Relaxed structures from a DFT study of an O vacancy near the interface of SiO2 on Si0.75Ge0.25(110) strained to Si

They can include metastable forms and reference structures, such as a clean host or a free molecule. Learned potentials proposed many of the starting structures, and made any amorphous part.

A periodic cell (Ge24H6O72Si128, charge +2), relaxed in r2SCAN:
230
Lattice="10.8886 0 0 0 11.5491 0 -0.1192 0.8476 31.2664" pbc="T T T"
Si 1.451 4.072 0.543
Si 1.478 0.316 0.565
Si 7.936 2.112 0.616
Si 7.954 6.07 0.602
Si 1.456 7.885 0.588
Si 2.881 2.198 0.745
Si 2.827 5.987 0.692
Si 2.716 9.867 0.65
Si 8.027 9.919 0.739
Si 6.587 0.206 0.834
Si 6.698 4.106 0.8
Si 6.653 8.013 0.752
Si 9.478 2.177 2.444
Si 9.474 6.021 2.444
Si -0.006 0.272 2.467
Si 10.876 4.097 2.452
Ge 0.009 7.934 2.523
Si 9.504 9.905 2.564
Si 4.001 6.038 2.713
Ge 5.372 7.982 2.739
Si 3.95 9.901 2.659
Si 5.315 0.232 2.768
Si 4.019 2.184 2.766
Ge 5.401 4.106 2.77
Si 8.142 2.174 4.442
Si 1.215 0.263 4.51
Si 1.259 4.158 4.475
Si 8.184 6.035 4.467
Si 6.758 0.281 4.596
Ge 2.596 2.183 4.63
Si 6.835 4.128 4.637
Si 2.652 6.033 4.601
Si 1.272 7.94 4.578
Si 6.793 7.948 4.63
Ge 2.632 9.881 4.618
Ge 8.174 9.887 4.564
Si 9.473 6.093 6.446
Si 5.445 0.245 6.547
Si 10.84 0.23 6.488
Ge 9.444 2.172 6.461
Si 5.456 4.135 6.539
Ge 10.854 4.137 6.483
Si 4.059 6.046 6.502
Si 5.423 7.962 6.548
Si 10.851 7.969 6.531
Ge 4.054 2.209 6.576
Si 4.058 9.9 6.551
Si 9.488 9.89 6.555
Ge 8.118 6.054 8.412
Ge 1.32 0.279 8.461
Si 6.772 0.273 8.48
Si 2.693 2.215 8.525
Si 8.121 2.182 8.46
Si 1.313 4.118 8.475
Si 6.758 4.109 8.481
Ge 2.707 6.047 8.473
Si 1.314 8.005 8.471
Si 6.732 8.017 8.51
Si 2.724 9.87 8.495
Si 8.14 9.893 8.487
Si 9.474 2.201 10.393
Si -0.018 4.087 10.413
Si 4.062 6.1 10.433
Ge 9.525 6.076 10.4
Si 0.01 8.02 10.436
Si 9.496 9.915 10.416
Si -0.039 11.821 10.443
Ge 5.402 11.814 10.445
Si 3.997 2.216 10.466
Ge 5.414 4.123 10.457
Si 5.425 7.989 10.473
Si 4.015 9.88 10.47
Si 8.13 2.202 12.328
Si 2.68 2.196 12.405
Si 1.31 4.122 12.36
Si 6.769 4.116 12.423
Ge 2.68 6.071 12.364
Ge 8.129 6.062 12.39
Si 1.299 8.037 12.417
Si 6.733 8.015 12.437
Si 2.704 9.908 12.432
Ge 8.158 9.91 12.396
Si 1.333 11.827 12.371
Si 6.761 11.858 12.408
Si 4.049 2.198 14.322
Ge 9.51 2.245 14.266
Si 0.008 4.169 14.312
Si 9.519 6.088 14.321
Si 5.417 11.841 14.338
Si 5.428 4.088 14.355
Ge 4.095 6.091 14.351
Si -0.028 7.994 14.369
Si 5.431 8.049 14.407
Si 4.024 9.942 14.408
Si 9.48 9.893 14.39
Ge 0.016 11.8 14.37
Si 1.446 4.132 16.18
Ge 8.087 6.077 16.221
Si 2.774 2.195 16.284
Ge 8.21 2.216 16.295
Si 6.74 4.121 16.297
Si 2.727 6.059 16.285
Si 8.091 9.934 16.285
Si 6.757 11.856 16.265
Ge 1.294 8.002 16.389
Si 6.697 8.05 16.403
Si 2.705 9.944 16.396
Si 1.347 11.879 16.364
Si 0.198 4.234 18.119
Si 9.522 5.983 18.092
Si 4.106 2.211 18.237
Si 9.672 2.363 18.216
Si 4.036 6.025 18.229
Si 9.418 10.008 18.209
Si 5.444 11.824 18.215
Si 5.443 4.136 18.277
Si 10.677 8.012 18.296
Si -0.021 11.847 18.313
Si 5.297 7.978 18.382
Si 3.997 10.002 18.402
H 3.176 2.181 19.404
O 8.603 2.791 19.39
O 8.581 5.543 19.372
O 1.058 4.39 19.527
O 6.431 11.764 19.523
O 6.378 4.146 19.638
O 3.1 6.044 19.574
O 8.517 10.138 19.58
O 0.882 11.635 19.669
O 6.126 7.718 19.794
O 3.138 10.304 19.781
Si 7.962 4.166 19.974
Si 1.931 5.389 20.475
Si 7.416 10.911 20.479
Si 0.304 7.984 20.589
Si 1.807 10.709 20.638
O 1.033 6.604 21.05
O 1.093 9.321 21.056
H 9.858 8.018 21.21
Si 6.144 8.219 21.333
O 6.636 9.765 21.313
O 8.322 4.163 21.518
O 8.071 11.982 21.486
O 2.555 4.569 21.7
O 4.676 8.188 22.026
O 2.052 11.543 21.986
O 7.058 7.253 22.269
O 5.016 4.084 22.622
O 3.178 2.192 22.671
Si 3.422 3.787 22.797
Si 7.74 0.923 22.996
Si 8.801 4.648 22.969
O 9.254 6.211 23.023
O 6.639 2.094 23.063
Si 2.185 1.042 23.219
O 10.061 3.776 23.453
Si 8.158 7.324 23.473
Si 4.507 8.403 23.625
O 8.479 8.918 23.623
O 9.111 1.342 23.704
O 0.795 1.726 23.69
Si 6.138 3.507 23.658
O 7.089 11.235 23.764
O 7.453 4.432 23.857
O 3.243 9.352 23.895
Si 10.282 2.337 24.17
O 5.877 9.027 24.244
O 3.003 4.209 24.313
O 4.224 6.999 24.387
Si 7.312 9.786 24.38
O 2.808 11.834 24.516
H 0.518 9.278 24.917
O 7.827 6.905 25.024
O 0.936 10.135 25.018
Si 2.544 10.309 25.005
O 5.394 3.413 25.107
Si 3.945 3.953 25.618
O 10.145 2.56 25.776
Si 3.633 6.858 25.905
O 1.99 6.952 25.851
O 7.708 9.998 25.932
O 10.27 7.152 26.106
O 9.027 4.885 26.313
Si 8.79 6.485 26.259
O 4.057 5.366 26.424
O 3.271 2.815 26.54
O 3.216 9.981 26.459
H 5.949 11.764 26.569
Si 9.448 3.448 26.928
Si 0.782 7.059 26.914
Si 6.65 10.562 27.033
Si 4.109 8.806 27.171
O 5.625 9.347 27.3
O 8.13 2.757 27.594
O 8.104 7.033 27.618
O 1.372 1.363 27.765
O 0.984 8.382 27.808
Si 2.636 2.355 27.935
O 0.837 5.835 27.95
O 10.447 3.622 28.198
O 7.436 10.908 28.407
O 9.847 12.061 28.507
O 2.137 3.674 28.746
O 3.743 8.494 28.744
O 9.658 9.461 28.696
O 3.725 1.546 28.83
Si 0.748 4.501 28.829
Si 0.522 12.162 28.911
Si 7.496 3.303 28.979
O 7.556 4.902 28.975
Si 7.458 6.496 28.984
Si 0.343 9.224 29.004
Si 8.9 10.851 29.039
O 5.943 2.884 29.086
O 5.899 6.929 29.097
O 1.098 10.656 29.099
Si 4.737 7.795 29.816
Si 4.795 2.104 29.894
O 8.318 2.801 30.304
O 8.316 7.02 30.277
O 0.635 1.353 30.359
O 0.48 4.861 30.392
O 0.489 8.518 30.459
O 3.811 6.829 30.733
O 8.817 10.958 30.655
O 5.485 0.924 30.766
O 5.47 8.903 30.755
H 3.571 10.726 30.801
O 3.998 3.083 30.916
H 5.606 4.971 30.954

A periodic cell (Ge24H6O72Si128, charge +1, net moment 1 μB), relaxed in r2SCAN:
230
Lattice="10.8886 0 0 0 11.5491 0 -0.1192 0.8476 31.2664" pbc="T T T"
Si 1.646 4.108 0.463
Si 1.447 0.286 0.644
Si 7.878 2.165 0.576
Si 7.914 6.008 0.616
Si 2.948 6.13 0.563
Si 2.908 2.113 0.705
Si 1.449 7.881 0.698
Si 6.727 0.118 0.779
Si 2.7 9.868 0.772
Si 6.596 4.1 0.852
Si 6.766 8.015 0.914
Si 8.181 9.845 0.863
Si 9.493 2.222 2.373
Si 0.079 4.114 2.357
Si 9.497 5.978 2.42
Si 10.869 0.314 2.506
Si 4.056 6.044 2.642
Ge -0.005 7.923 2.585
Si 5.409 0.208 2.707
Si 4.089 2.132 2.702
Si 4.013 9.891 2.712
Si 9.576 9.918 2.684
Ge 5.385 4.104 2.842
Ge 5.41 7.98 2.823
Si 8.195 2.196 4.429
Si 1.302 4.15 4.432
Si 1.241 0.281 4.527
Si 2.681 6.038 4.548
Si 8.222 6.021 4.486
Si 6.811 0.292 4.58
Ge 2.644 2.187 4.575
Si 1.31 7.926 4.607
Ge 2.641 9.903 4.635
Ge 8.19 9.896 4.631
Si 6.872 4.113 4.664
Si 6.849 7.926 4.69
Si -0.023 0.253 6.505
Si 5.471 0.265 6.53
Ge 9.483 2.18 6.468
Ge 0.015 4.149 6.466
Si 4.09 6.038 6.468
Si 9.517 6.079 6.455
Si -0.013 7.976 6.546
Ge 4.082 2.213 6.557
Si 5.482 4.144 6.554
Si 5.441 7.967 6.573
Si 4.094 9.903 6.555
Si 9.532 9.893 6.592
Ge 8.141 6.065 8.421
Ge 1.353 0.281 8.47
Si 6.803 0.281 8.473
Si 2.714 2.231 8.516
Si 8.142 2.204 8.465
Si 1.343 4.112 8.471
Si 6.785 4.112 8.493
Ge 2.727 6.054 8.452
Si 1.351 8.005 8.473
Si 6.764 8.013 8.527
Si 2.749 9.888 8.496
Si 8.157 9.91 8.502
Si -0.021 0.293 10.441
Ge 5.418 0.29 10.436
Si 9.499 2.207 10.395
Si 0.004 4.101 10.412
Si 4.083 6.104 10.422
Ge 9.556 6.078 10.409
Si 0.029 8.037 10.435
Si 9.524 9.921 10.421
Si 4.019 2.222 10.456
Ge 5.425 4.144 10.459
Si 5.44 8.003 10.485
Si 4.049 9.883 10.464
Si 8.143 2.222 12.327
Si 2.691 2.218 12.396
Si 1.327 4.132 12.366
Si 6.788 4.123 12.419
Ge 2.686 6.094 12.354
Ge 8.145 6.08 12.402
Si 1.318 8.048 12.413
Si 2.721 9.927 12.418
Ge 8.165 9.926 12.393
Si 1.357 11.834 12.362
Si 6.782 11.866 12.403
Si 6.749 8.017 12.452
Si 4.059 2.213 14.321
Ge 9.53 2.257 14.264
Si 5.434 4.114 14.344
Si 0.02 4.19 14.324
Ge 4.102 6.105 14.342
Si 9.538 6.099 14.33
Si 5.427 11.867 14.336
Si -0.024 8.018 14.361
Si 5.435 8.069 14.424
Si 9.49 9.903 14.38
Si 4.041 9.958 14.394
Ge 0.021 11.816 14.351
Si 1.451 4.143 16.205
Ge 8.106 6.107 16.244
Si 2.769 2.209 16.281
Ge 8.215 2.249 16.289
Si 6.758 4.145 16.279
Si 2.722 6.078 16.28
Si 8.088 9.955 16.273
Si 6.771 11.878 16.271
Ge 1.307 8.02 16.379
Si 6.705 8.063 16.435
Si 2.704 9.972 16.374
Si 1.339 11.892 16.35
Si 0.202 4.261 18.143
Si 9.53 6.005 18.123
Si 4.115 2.229 18.223
Si 9.667 2.394 18.205
Si 5.445 4.158 18.233
Si 4.036 6.037 18.206
Si 9.397 10.022 18.194
Si 5.455 11.848 18.216
Si 10.685 8.054 18.296
Si -0.053 11.878 18.273
Si 5.264 7.999 18.399
Si 3.999 10.031 18.361
H 3.218 2.225 19.424
O 8.623 2.802 19.431
O 8.607 5.562 19.437
O 6.368 4.164 19.622
O 1.027 4.438 19.607
O 3.146 6.029 19.61
O 8.472 10.094 19.58
O 0.852 11.691 19.65
O 6.401 11.771 19.58
O 3.13 10.33 19.761
O 5.93 7.718 19.922
Si 7.946 4.176 19.956
Si 1.911 5.484 20.465
Si 7.386 10.869 20.473
Si 0.307 8.086 20.574
Si 1.804 10.776 20.571
O 1.072 6.722 21.072
O 1.084 9.426 21.112
H 9.888 8.095 21.263
Si 6.008 8.266 21.424
O 6.594 9.77 21.376
O 8.196 4.146 21.544
O 8.081 11.872 21.546
O 2.507 4.729 21.802
O 2.102 11.688 21.892
O 4.569 8.36 22.219
O 6.899 7.279 22.392
O 5.002 4.132 22.678
Si 3.409 3.909 22.788
O 3.081 2.357 22.903
Si 7.674 0.845 23.004
O 6.554 2.016 22.956
Si 8.743 4.638 22.952
O 9.159 6.208 22.992
Si 2.098 1.089 23.177
O 10.017 3.782 23.45
Si 8.089 7.323 23.501
Si 6.151 3.422 23.601
O 0.677 1.685 23.659
O 8.416 8.917 23.697
O 8.986 1.365 23.762
Si 4.472 8.42 23.829
O 7.436 4.341 23.91
O 7.026 11.217 23.887
Si 10.188 2.338 24.172
O 3.093 4.456 24.434
O 4.248 6.883 24.372
O 3.249 9.286 24.402
O 2.725 11.839 24.431
O 5.848 8.961 24.455
Si 7.258 9.756 24.497
H 0.434 9.642 24.669
O 5.4 3.185 25.054
O 7.863 6.869 25.06
Si 2.474 10.452 25.211
Si 3.303 6.008 25.287
O 0.913 10.072 25.381
Si 4.052 3.676 25.723
O 1.99 6.787 25.711
O 10.115 2.544 25.782
O 7.63 9.919 26.057
O 10.324 7.174 26.194
O 9.164 4.912 26.323
Si 8.839 6.494 26.3
O 3.3 2.474 26.449
O 4.043 5.13 26.464
H 7.672 0.815 26.653
O 3.021 10.668 26.726
Si 0.864 6.933 26.905
Si 9.467 3.46 26.954
Si 7.128 11.083 27.067
O 5.507 11.213 27.114
O 8.065 2.929 27.562
O 8.11 6.996 27.631
O 1.297 1.152 27.709
O 1.022 5.559 27.716
Si 2.6 2.045 27.848
Si 4.143 10.836 27.84
O 1.214 8.14 27.907
O 10.502 3.501 28.205
O 3.773 0.96 28.62
O 2.241 3.404 28.614
O 9.81 9.255 28.648
O 7.532 10.631 28.566
O 9.845 11.856 28.597
O 5.793 2.661 28.836
Si 0.882 4.334 28.753
O 6.936 4.995 28.785
O 4.211 9.562 28.798
Si 7.255 3.419 28.881
Si 7.246 6.582 28.926
O 5.842 7.413 28.903
Si 0.483 9.046 29.034
Si 0.518 11.988 28.963
O 1.194 10.513 29.06
Si 9.014 10.568 29.173
Si 4.841 1.798 29.809
Si 4.829 8.351 29.765
O 8.12 3.036 30.191
O 8.154 6.884 30.235
O 0.725 1.251 30.333
O 0.717 4.833 30.258
O 3.683 7.411 30.426
O 0.551 8.443 30.514
O 5.663 12.267 30.634
O 3.854 2.683 30.674
O 9.02 10.623 30.769
O 5.652 9.138 30.882
H 3.506 10.761 30.878
H 5.457 5.001 31.023

A periodic cell (Ge24H6O72Si128, charge +1, net moment 1 μB), relaxed in r2SCAN:
230
Lattice="10.8886 0 0 0 11.5491 0 -0.1192 0.8476 31.2664" pbc="T T T"
Si 1.664 4.126 0.441
Si 2.936 6.177 0.521
Si 7.878 2.192 0.575
Si 7.924 6.043 0.617
Si 1.454 0.328 0.653
Si 2.935 2.138 0.7
Si 1.423 7.919 0.736
Si 6.701 0.158 0.813
Si 2.689 9.895 0.775
Si 6.601 4.133 0.854
Si 6.777 8.054 0.898
Si 8.168 9.908 0.878
Si 9.495 2.245 2.388
Si 0.093 4.137 2.372
Si 9.502 6.001 2.428
Si 10.873 0.334 2.523
Si 4.043 6.075 2.619
Ge -0.001 7.941 2.635
Si 5.388 0.238 2.736
Si 4.084 2.168 2.721
Si 4.006 9.912 2.716
Si 9.579 9.938 2.693
Ge 5.383 4.138 2.841
Ge 5.414 8.004 2.806
Si 8.177 2.218 4.431
Si 1.306 4.164 4.443
Si 1.247 0.291 4.541
Si 8.217 6.036 4.478
Si 2.686 6.056 4.541
Si 6.805 0.306 4.593
Ge 2.639 2.203 4.591
Si 1.312 7.941 4.636
Ge 2.645 9.913 4.644
Ge 8.185 9.911 4.631
Si 6.859 4.137 4.666
Si 6.842 7.943 4.679
Si 5.465 0.272 6.538
Si 10.856 0.258 6.509
Ge 9.473 2.183 6.46
Ge 0.001 4.154 6.464
Si 4.086 6.047 6.469
Si 9.508 6.087 6.456
Ge 4.079 2.217 6.563
Si 5.474 4.151 6.559
Si -0.021 7.983 6.565
Si 5.439 7.973 6.57
Si 4.091 9.908 6.562
Si 9.522 9.898 6.595
Ge 2.721 6.056 8.45
Ge 8.129 6.065 8.417
Ge 1.347 0.275 8.472
Si 6.793 0.276 8.477
Si 2.704 2.227 8.512
Si 8.13 2.2 8.455
Si 1.338 4.113 8.466
Si 6.776 4.109 8.497
Si 1.343 8.002 8.485
Si 6.752 8.008 8.528
Si 2.742 9.882 8.501
Si 8.145 9.905 8.503
Si 9.488 2.195 10.388
Si -0.012 4.093 10.402
Si 4.074 6.091 10.418
Ge 9.541 6.068 10.4
Si 0.015 8.026 10.437
Si 9.509 9.906 10.421
Si -0.036 11.826 10.44
Ge 5.406 11.824 10.437
Si 4.009 2.209 10.455
Ge 5.414 4.131 10.461
Si 5.428 7.991 10.485
Si 4.037 9.871 10.471
Si 8.129 2.2 12.32
Ge 2.672 6.072 12.345
Si 2.673 2.194 12.389
Si 1.313 4.109 12.352
Si 6.775 4.1 12.419
Ge 8.127 6.059 12.388
Si 1.304 8.027 12.413
Si 2.706 9.906 12.421
Ge 8.153 9.905 12.392
Si 1.339 11.812 12.365
Si 6.77 11.843 12.401
Si 6.736 7.998 12.454
Si 4.042 2.178 14.307
Ge 9.509 2.226 14.259
Si 5.414 4.079 14.339
Si 0 4.16 14.304
Ge 4.091 6.074 14.331
Si 9.52 6.07 14.313
Si 5.409 11.835 14.326
Si -0.039 7.988 14.358
Si 5.421 8.037 14.427
Si 4.026 9.927 14.398
Si 9.473 9.872 14.382
Ge 0.002 11.789 14.353
Si 1.44 4.108 16.173
Ge 8.073 6.059 16.21
Si 2.756 2.173 16.266
Ge 8.187 2.204 16.281
Si 6.724 4.102 16.281
Si 2.715 6.043 16.264
Si 8.062 9.915 16.269
Si 6.74 11.836 16.265
Ge 1.293 7.981 16.367
Si 6.684 8.021 16.441
Si 2.691 9.934 16.379
Si 1.324 11.854 16.352
Si 0.183 4.197 18.104
Si 9.51 5.944 18.071
Si 4.09 2.191 18.219
Si 9.646 2.337 18.198
Si 4.012 6.006 18.209
Si 9.37 9.97 18.192
Si 5.428 11.81 18.22
Si 5.419 4.122 18.251
Si 10.646 7.987 18.253
Si 10.816 11.815 18.284
Si 5.254 7.959 18.429
Si 3.979 9.984 18.382
H 3.162 2.176 19.39
O 8.602 2.768 19.406
O 8.57 5.525 19.37
O 1.037 4.329 19.533
O 6.357 4.121 19.619
O 3.053 6.031 19.551
O 8.447 10.059 19.57
O 0.828 11.592 19.65
O 6.401 11.749 19.555
O 3.1 10.262 19.768
Si 7.939 4.147 19.948
O 5.92 7.694 19.942
Si 1.89 5.37 20.444
Si 0.243 7.937 20.531
Si 7.375 10.855 20.476
Si 1.748 10.644 20.585
O 0.964 6.56 21.026
O 1.043 9.261 21.036
H 9.803 7.981 21.174
O 6.569 9.764 21.367
O 8.253 4.154 21.513
Si 6.016 8.246 21.453
O 8.083 11.871 21.517
O 2.541 4.611 21.707
O 1.956 11.447 21.97
O 4.594 8.3 22.264
O 3.113 2.147 22.436
O 6.96 7.289 22.387
O 4.995 4.02 22.601
Si 3.397 3.716 22.707
Si 8.75 4.644 22.946
Si 7.746 0.859 22.998
O 6.651 2.038 22.999
O 9.195 6.209 22.994
Si 2.132 1.043 23.085
O 10.015 3.781 23.443
Si 8.14 7.33 23.51
O 0.773 1.746 23.623
Si 6.136 3.436 23.608
O 9.111 1.315 23.698
O 8.488 8.923 23.698
O 7.417 4.397 23.863
Si 4.529 8.411 23.881
O 7.112 11.228 23.884
Si 10.261 2.341 24.141
O 2.969 3.966 24.268
O 5.93 8.991 24.431
O 3.343 9.363 24.406
O 2.811 11.911 24.393
O 4.316 6.939 24.542
Si 7.335 9.772 24.496
H 0.548 9.623 24.607
O 5.399 3.249 25.054
O 7.922 6.897 25.076
Si 2.531 10.525 25.172
O 0.961 10.159 25.288
Si 3.927 3.703 25.549
O 10.135 2.536 25.759
O 2.115 7.034 25.938
Si 3.701 6.644 26.027
O 7.682 9.962 26.067
O 10.373 7.211 26.239
O 9.214 4.927 26.316
Si 8.9 6.511 26.307
O 3.942 5.072 26.41
H 7.639 0.894 26.534
O 3.349 2.481 26.464
O 3.003 10.729 26.728
Si 9.513 3.467 26.928
Si 0.901 7.021 26.999
O 5.502 11.241 27.034
Si 7.126 11.167 26.998
O 8.115 2.955 27.577
O 8.154 6.989 27.647
O 1.341 1.184 27.765
Si 2.642 2.097 27.83
O 1.036 5.623 27.791
Si 4.16 10.882 27.802
O 1.118 8.185 28.092
O 10.552 3.505 28.18
O 7.499 10.823 28.541
O 3.813 0.983 28.639
O 9.847 11.974 28.593
O 2.272 3.43 28.652
O 9.715 9.367 28.71
Si 0.909 4.352 28.751
O 6.965 5.009 28.84
O 4.251 9.618 28.784
O 5.855 2.656 28.885
Si 7.301 3.433 28.888
Si 7.286 6.595 28.935
O 5.888 7.439 28.935
Si 0.514 12.067 28.996
Si 0.369 9.126 29.143
O 1.124 10.572 29.176
Si 8.966 10.728 29.169
Si 4.851 8.399 29.738
Si 4.86 1.803 29.81
O 8.164 3.055 30.215
O 0.699 4.807 30.281
O 8.191 6.898 30.255
O 0.685 1.325 30.383
O 3.69 7.472 30.412
O 0.382 8.547 30.643
O 3.894 2.703 30.702
O 5.65 12.277 30.684
O 8.967 10.81 30.769
O 5.657 9.178 30.88
H 3.505 10.764 30.892
H 5.449 5.034 31.04

A periodic cell (Ge24H6O72Si128, charge +2), relaxed in r2SCAN:
230
Lattice="10.8886 0 0 0 11.5491 0 -0.1192 0.8476 31.2664" pbc="T T T"
Si 1.658 4.105 0.455
Si 1.454 0.283 0.644
Si 7.874 2.164 0.574
Si 7.915 6.011 0.616
Si 2.951 6.132 0.554
Si 2.916 2.109 0.705
Si 1.449 7.879 0.694
Si 6.724 0.115 0.78
Si 2.704 9.864 0.769
Si 6.596 4.101 0.854
Si 6.767 8.017 0.911
Si 8.183 9.847 0.861
Si 9.497 2.224 2.383
Si 0.089 4.117 2.374
Si 9.501 5.981 2.419
Si 10.872 0.31 2.512
Si 4.056 6.043 2.64
Ge -0.001 7.924 2.586
Si 5.407 0.204 2.711
Si 4.091 2.133 2.713
Si 4.013 9.887 2.714
Si 9.576 9.918 2.687
Ge 5.388 4.105 2.846
Ge 5.413 7.977 2.819
Si 8.185 2.2 4.43
Si 1.312 4.145 4.442
Si 1.25 0.276 4.533
Si 2.685 6.04 4.545
Si 8.222 6.022 4.476
Si 6.81 0.29 4.583
Ge 2.648 2.183 4.587
Si 1.313 7.928 4.605
Ge 2.647 9.898 4.637
Ge 8.191 9.897 4.63
Si 6.87 4.119 4.666
Si 6.85 7.929 4.685
Si -0.024 0.251 6.504
Si 5.471 0.265 6.531
Ge 9.482 2.175 6.458
Ge 0.009 4.145 6.465
Si 4.09 6.041 6.472
Si 9.518 6.08 6.452
Si -0.012 7.977 6.547
Ge 4.087 2.212 6.561
Si 5.481 4.146 6.557
Si 5.444 7.967 6.572
Si 4.096 9.902 6.557
Si 9.531 9.892 6.592
Ge 8.141 6.067 8.417
Ge 1.357 0.278 8.467
Si 6.802 0.278 8.471
Si 2.713 2.23 8.512
Si 8.137 2.202 8.452
Si 1.347 4.116 8.468
Si 6.786 4.113 8.494
Ge 2.728 6.059 8.453
Si 1.35 8.005 8.475
Si 6.762 8.011 8.527
Si 2.75 9.885 8.497
Si 8.155 9.908 8.501
Si -0.026 0.29 10.436
Ge 5.416 0.286 10.434
Si 9.499 2.207 10.386
Si -0.001 4.105 10.407
Si 4.085 6.102 10.419
Ge 9.553 6.08 10.403
Si 0.026 8.038 10.433
Si 9.521 9.919 10.419
Si 4.022 2.221 10.454
Ge 5.425 4.143 10.459
Si 5.44 8.002 10.484
Si 4.049 9.881 10.466
Si 8.139 2.221 12.317
Ge 2.685 6.091 12.349
Si 2.689 2.216 12.392
Si 1.327 4.129 12.36
Si 6.787 4.122 12.417
Ge 8.141 6.079 12.394
Si 1.318 8.047 12.412
Si 2.72 9.927 12.417
Ge 8.163 9.925 12.39
Si 1.355 11.833 12.358
Si 6.782 11.864 12.399
Si 6.749 8.017 12.451
Si 4.059 2.21 14.312
Ge 9.527 2.255 14.252
Si 5.431 4.111 14.341
Si 0.015 4.188 14.315
Ge 4.102 6.103 14.339
Si 9.535 6.098 14.323
Ge 0.016 11.816 14.342
Si 5.426 11.866 14.33
Si -0.026 8.016 14.36
Si 5.434 8.066 14.423
Si 9.488 9.9 14.377
Si 4.042 9.957 14.392
Si 1.449 4.141 16.196
Ge 8.101 6.103 16.234
Si 2.766 2.206 16.27
Ge 8.214 2.246 16.276
Si 6.755 4.141 16.278
Si 2.72 6.076 16.272
Si 8.083 9.951 16.268
Si 1.335 11.889 16.34
Si 6.769 11.876 16.265
Ge 1.305 8.018 16.374
Si 6.702 8.059 16.433
Si 2.702 9.969 16.369
Si 0.197 4.26 18.136
Si 9.526 6.003 18.115
Si 4.112 2.224 18.215
Si 9.664 2.392 18.199
Si 5.44 4.153 18.234
Si 4.034 6.033 18.201
Si 9.392 10.021 18.19
Si 5.454 11.846 18.213
Si 10.678 8.051 18.287
Si -0.058 11.875 18.268
Si 5.261 7.994 18.401
Si 3.999 10.028 18.358
H 3.2 2.219 19.405
O 8.612 2.8 19.413
O 8.595 5.559 19.421
O 6.361 4.16 19.62
O 1.027 4.434 19.592
O 3.133 6.031 19.596
O 8.469 10.092 19.573
O 0.856 11.687 19.636
O 6.405 11.771 19.571
O 3.127 10.325 19.752
Si 7.941 4.173 19.95
O 5.924 7.715 19.922
Si 1.905 5.479 20.458
Si 7.386 10.868 20.471
Si 0.302 8.083 20.568
Si 1.802 10.773 20.566
O 1.062 6.715 21.062
O 1.08 9.423 21.101
H 9.877 8.094 21.245
Si 6.005 8.265 21.424
O 6.591 9.769 21.367
O 8.207 4.142 21.533
O 8.082 11.869 21.542
O 2.502 4.725 21.792
O 2.099 11.684 21.885
O 4.566 8.364 22.219
O 6.896 7.279 22.391
O 4.994 4.128 22.67
Si 3.402 3.905 22.783
O 6.548 2.014 22.943
O 3.07 2.354 22.899
Si 8.74 4.636 22.947
Si 7.668 0.843 23
O 9.156 6.207 22.987
Si 2.09 1.085 23.172
O 10.011 3.78 23.452
Si 8.088 7.322 23.5
O 0.664 1.676 23.648
Si 6.145 3.418 23.591
O 8.414 8.916 23.696
O 8.974 1.364 23.768
Si 4.47 8.42 23.829
O 7.428 4.34 23.897
O 7.018 11.214 23.882
Si 10.181 2.334 24.168
O 3.088 4.455 24.43
O 4.244 6.881 24.366
O 3.25 9.286 24.409
O 2.712 11.837 24.429
O 5.848 8.955 24.457
Si 7.255 9.755 24.494
H 0.419 9.653 24.685
O 5.395 3.176 25.045
O 7.869 6.868 25.061
Si 2.469 10.45 25.213
Si 3.303 6.006 25.284
O 0.913 10.062 25.4
Si 4.051 3.674 25.714
O 1.995 6.785 25.722
O 10.119 2.538 25.782
O 7.627 9.923 26.056
O 10.33 7.173 26.203
O 9.168 4.909 26.322
Si 8.845 6.492 26.298
O 3.298 2.477 26.454
O 4.046 5.125 26.458
H 7.675 0.821 26.65
O 3.019 10.675 26.73
Si 0.87 6.936 26.913
Si 9.474 3.457 26.95
Si 7.13 11.089 27.063
O 5.508 11.225 27.117
O 8.073 2.929 27.569
O 8.117 6.99 27.635
O 1.301 1.155 27.725
O 1.03 5.569 27.739
Si 4.146 10.838 27.836
Si 2.602 2.051 27.852
O 1.217 8.146 27.916
O 10.508 3.5 28.203
O 3.776 0.968 28.629
O 2.245 3.404 28.631
O 7.532 10.639 28.566
O 9.844 11.862 28.603
O 9.808 9.259 28.652
Si 0.884 4.333 28.757
O 6.944 4.995 28.808
O 4.215 9.567 28.801
O 5.805 2.66 28.85
Si 7.266 3.419 28.886
Si 7.256 6.582 28.928
O 5.854 7.416 28.912
Si 0.48 9.049 29.037
Si 0.516 11.992 28.971
O 1.191 10.517 29.08
Si 9.012 10.574 29.172
Si 4.844 1.796 29.809
Si 4.836 8.356 29.762
O 8.132 3.034 30.199
O 8.163 6.883 30.242
O 0.712 1.251 30.35
O 0.708 4.817 30.272
O 3.691 7.415 30.428
O 0.54 8.444 30.521
O 5.66 12.264 30.643
O 3.868 2.684 30.69
O 9.021 10.629 30.771
O 5.651 9.144 30.886
H 3.518 10.762 30.884
H 5.448 4.995 31.035
